Relaxed surfaces of TiNb2C3 (C2/c)

Miller indices refer to the conventional cell with roughly a = 5.4 Å, b = 9.4 Å, c = 5.4 Å, beta = 109.5°. A slab's termination, or an adsorbate's site, needn't be the most stable one. Unless it was free, the lattice is the bulk crystal's, which may come from another functional.

A (131) slab (30 C, 20 Nb and 10 Ti atoms), relaxed in r2SCAN:
60
Lattice="7.011 0 0 2.8041 8.4123 0 0 0 23.6965" pbc="T T F"
C 2.464 0.326 7.395
C 5.249 1.732 7.377
C 8.06 3.155 7.393
C 3.865 4.576 7.411
C 6.648 5.984 7.402
C 9.463 7.362 7.391
Nb 7.355 1.036 7.538
Nb 3.158 2.448 7.544
Nb 5.955 3.871 7.549
Nb 1.76 5.27 7.55
Ti 4.564 6.657 7.543
Ti 7.35 8.053 7.528
C 0.361 1.081 9.622
C 3.139 2.489 9.591
C 5.959 3.856 9.598
C 1.767 5.221 9.607
C 4.545 6.628 9.606
C 7.362 8.06 9.622
Nb 2.456 0.323 9.687
Nb 5.252 1.71 9.673
Ti 1.057 3.144 9.676
Ti 3.855 4.587 9.672
Nb 6.657 6.003 9.672
Nb 9.465 7.368 9.681
C 2.454 0.351 11.848
Ti 7.349 1.061 11.809
C 5.272 1.714 11.848
Nb 3.148 2.472 11.82
C 8.047 3.127 11.807
C 3.856 4.557 11.848
Nb 1.752 5.252 11.841
C 9.451 7.399 11.849
Nb 5.96 3.861 11.855
C 6.676 5.987 11.89
Nb 4.564 6.642 11.877
Ti 7.374 8.053 11.887
Nb 2.452 0.379 14.01
Nb 5.258 1.746 14.015
Nb 1.055 3.111 14.025
Ti 3.857 4.527 14.025
Ti 6.655 5.969 14.021
Nb 9.471 7.404 14.023
C 7.361 1.053 14.074
C 3.167 2.486 14.091
C 5.946 3.893 14.09
C 1.753 5.258 14.099
C 4.574 6.624 14.105
C 7.351 8.032 14.075
Nb 5.952 3.844 16.147
Nb 1.757 5.243 16.148
Ti 0.362 1.06 16.169
Ti 3.148 2.456 16.154
Nb 4.554 6.666 16.153
Nb 7.368 8.077 16.158
C 2.444 0.376 16.302
C 5.261 1.752 16.306
C 1.064 3.129 16.294
C 3.847 4.538 16.286
C 6.663 5.958 16.304
C 2.464 7.381 16.319

A (10-1) slab (30 C, 20 Nb and 10 Ti atoms), relaxed in r2SCAN:
60
Lattice="6.2709 0 0 0 9.406 0 0 0 23.7084" pbc="T T F"
C 2.354 2.351 7.398
C 5.489 2.352 7.398
C 2.362 5.476 7.426
C 5.47 5.473 7.375
C 2.334 8.636 7.375
C 5.498 8.633 7.426
Ti 0.778 0.78 7.541
Nb 3.917 0.792 7.541
Nb 0.782 3.911 7.541
Ti 3.914 3.923 7.541
Nb 3.924 7.047 7.555
Nb 0.788 7.062 7.555
C 0.766 0.766 9.595
C 3.936 0.766 9.637
C 0.8 3.937 9.637
C 3.902 3.937 9.595
C 0.784 7.053 9.611
C 3.92 7.056 9.611
Nb 5.486 2.334 9.676
Nb 2.35 2.369 9.676
Ti 2.354 5.456 9.689
Nb 5.484 5.466 9.667
Nb 2.349 8.643 9.667
Ti 5.49 8.653 9.689
C 2.335 5.469 11.813
C 5.471 8.64 11.813
Nb 0.784 0.771 11.854
Ti 3.919 0.773 11.854
C 2.351 2.352 11.854
C 5.487 2.352 11.854
Ti 0.784 3.931 11.854
Nb 3.919 3.932 11.854
C 5.503 5.469 11.896
Nb 0.784 7.042 11.854
Nb 3.919 7.067 11.854
C 2.368 8.64 11.896
Nb 2.352 2.334 14.032
Nb 5.488 2.369 14.032
Nb 2.354 5.466 14.041
Ti 5.484 5.456 14.019
Nb 5.49 8.643 14.041
Ti 2.349 8.653 14.019
C 0.801 0.766 14.113
C 3.903 0.766 14.071
C 0.767 3.937 14.071
C 3.937 3.937 14.113
C 0.783 7.053 14.098
C 3.919 7.056 14.098
Ti 0.789 0.78 16.168
Nb 3.921 0.792 16.167
Nb 0.786 3.911 16.167
Ti 3.925 3.923 16.168
Nb 3.915 7.047 16.153
Nb 0.779 7.062 16.153
C 2.349 2.352 16.311
C 5.484 2.351 16.311
C 2.369 5.473 16.333
C 5.476 5.476 16.283
C 2.34 8.633 16.283
C 5.504 8.636 16.333
